Relaxed structures: PbO2

In PbO2, one Pb atom in 8 was replaced by Sc, Mn or Ag. All runs used one cell of 24 atoms, in which the atoms and the lattice relaxed.

Sc substituting for Pb in PbO2 (Pa-3), 1 in 8, spin-polarized, relaxed in r2SCAN:
{"group": "R-3", "cell": {"a": 7.569, "c": 18.426}, "sites": [["O", "6c", 0, 0, 0.1683], ["O", "6c", 0, 0, 0.3309], ["O", "18f", 0.0479, 0.7743, 0.4438], ["O", "18f", 0.0507, 0.779, 0.945], ["Pb", "3b", 0, 0, 0.5], ["Pb", "9d", 0, 0.5, 0.5], ["Pb", "9e", 0, 0.5, 0], ["Sc", "3a", 0, 0, 0]]}

Sc substituting for Pb in PbO2 (Pa-3), 1 in 8, spin-polarized, relaxed in PBEsol:
{"group": "R-3", "cell": {"a": 7.581, "c": 18.424}, "sites": [["O", "6c", 0, 0, 0.1676], ["O", "6c", 0, 0, 0.3308], ["O", "18f", 0.0492, 0.775, 0.4439], ["O", "18f", 0.0513, 0.7804, 0.9454], ["Pb", "3b", 0, 0, 0.5], ["Pb", "9d", 0, 0.5, 0.5], ["Pb", "9e", 0, 0.5, 0], ["Sc", "3a", 0, 0, 0]]}

Sc substituting for Pb in PbO2 (Pa-3), 1 in 8, spin-polarized, relaxed in r2SCAN+rVV10:
{"group": "R-3", "cell": {"a": 7.545, "c": 18.366}, "sites": [["O", "6c", 0, 0, 0.1688], ["O", "6c", 0, 0, 0.3305], ["O", "18f", 0.0467, 0.7737, 0.4437], ["O", "18f", 0.0499, 0.7787, 0.9449], ["Pb", "3b", 0, 0, 0.5], ["Pb", "9d", 0, 0.5, 0.5], ["Pb", "9e", 0, 0.5, 0], ["Sc", "3a", 0, 0, 0]]}

Mn substituting for Pb in PbO2 (Pa-3), 1 in 8, spin-polarized, relaxed in r2SCAN:
{"group": "R-3", "cell": {"a": 7.423, "c": 18.538}, "sites": [["Mn", "3a", 0, 0, 0], ["O", "6c", 0, 0, 0.1792], ["O", "6c", 0, 0, 0.332], ["O", "18f", 0.0418, 0.7964, 0.9464], ["O", "18f", 0.0511, 0.596, 0.1111], ["Pb", "3b", 0, 0, 0.5], ["Pb", "9d", 0, 0.5, 0.5], ["Pb", "9e", 0, 0.5, 0]]}

Mn substituting for Pb in PbO2 (Pa-3), 1 in 8, spin-polarized, relaxed in PBEsol:
{"group": "R-3", "cell": {"a": 7.429, "c": 18.574}, "sites": [["Mn", "3a", 0, 0, 0], ["O", "6c", 0, 0, 0.1807], ["O", "6c", 0, 0, 0.3333], ["O", "18f", 0.0415, 0.7988, 0.9467], ["O", "18f", 0.0489, 0.5912, 0.1116], ["Pb", "3b", 0, 0, 0.5], ["Pb", "9d", 0, 0.5, 0.5], ["Pb", "9e", 0, 0.5, 0]]}

Mn substituting for Pb in PbO2 (Pa-3), 1 in 8, spin-polarized, relaxed in r2SCAN+rVV10:
{"group": "R-3", "cell": {"a": 7.399, "c": 18.475}, "sites": [["Mn", "3a", 0, 0, 0], ["O", "6c", 0, 0, 0.1796], ["O", "6c", 0, 0, 0.332], ["O", "18f", 0.0409, 0.7958, 0.9462], ["O", "18f", 0.0513, 0.5965, 0.1111], ["Pb", "3b", 0, 0, 0.5], ["Pb", "9d", 0, 0.5, 0.5], ["Pb", "9e", 0, 0.5, 0]]}

Ag substituting for Pb in PbO2 (Pa-3), 1 in 8, spin-polarized, relaxed in r2SCAN:
{"group": "R-3", "cell": {"a": 7.516, "c": 18.616}, "sites": [["Ag", "3a", 0, 0, 0], ["O", "6c", 0, 0, 0.1738], ["O", "6c", 0, 0, 0.3325], ["O", "18f", 0.0469, 0.7808, 0.9451], ["O", "18f", 0.0532, 0.6036, 0.1113], ["Pb", "3b", 0, 0, 0.5], ["Pb", "9d", 0, 0.5, 0.5], ["Pb", "9e", 0, 0.5, 0]]}

Ag substituting for Pb in PbO2 (Pa-3), 1 in 8, spin-polarized, relaxed in PBEsol (doubtful):
{"group": "R-3", "cell": {"a": 7.51, "c": 18.738}, "sites": [["Ag", "3a", 0, 0, 0], ["O", "6c", 0, 0, 0.1743], ["O", "6c", 0, 0, 0.3331], ["O", "18f", 0.0455, 0.7847, 0.9458], ["O", "18f", 0.0481, 0.5916, 0.112], ["Pb", "3b", 0, 0, 0.5], ["Pb", "9d", 0, 0.5, 0.5], ["Pb", "9e", 0, 0.5, 0]]}

Ag substituting for Pb in PbO2 (Pa-3), 1 in 8, spin-polarized, relaxed in r2SCAN+rVV10:
{"group": "R-3", "cell": {"a": 7.491, "c": 18.551}, "sites": [["Ag", "3a", 0, 0, 0], ["O", "6c", 0, 0, 0.1742], ["O", "6c", 0, 0, 0.3323], ["O", "18f", 0.0458, 0.7805, 0.945], ["O", "18f", 0.0535, 0.6043, 0.1112], ["Pb", "3b", 0, 0, 0.5], ["Pb", "9d", 0, 0.5, 0.5], ["Pb", "9e", 0, 0.5, 0]]}
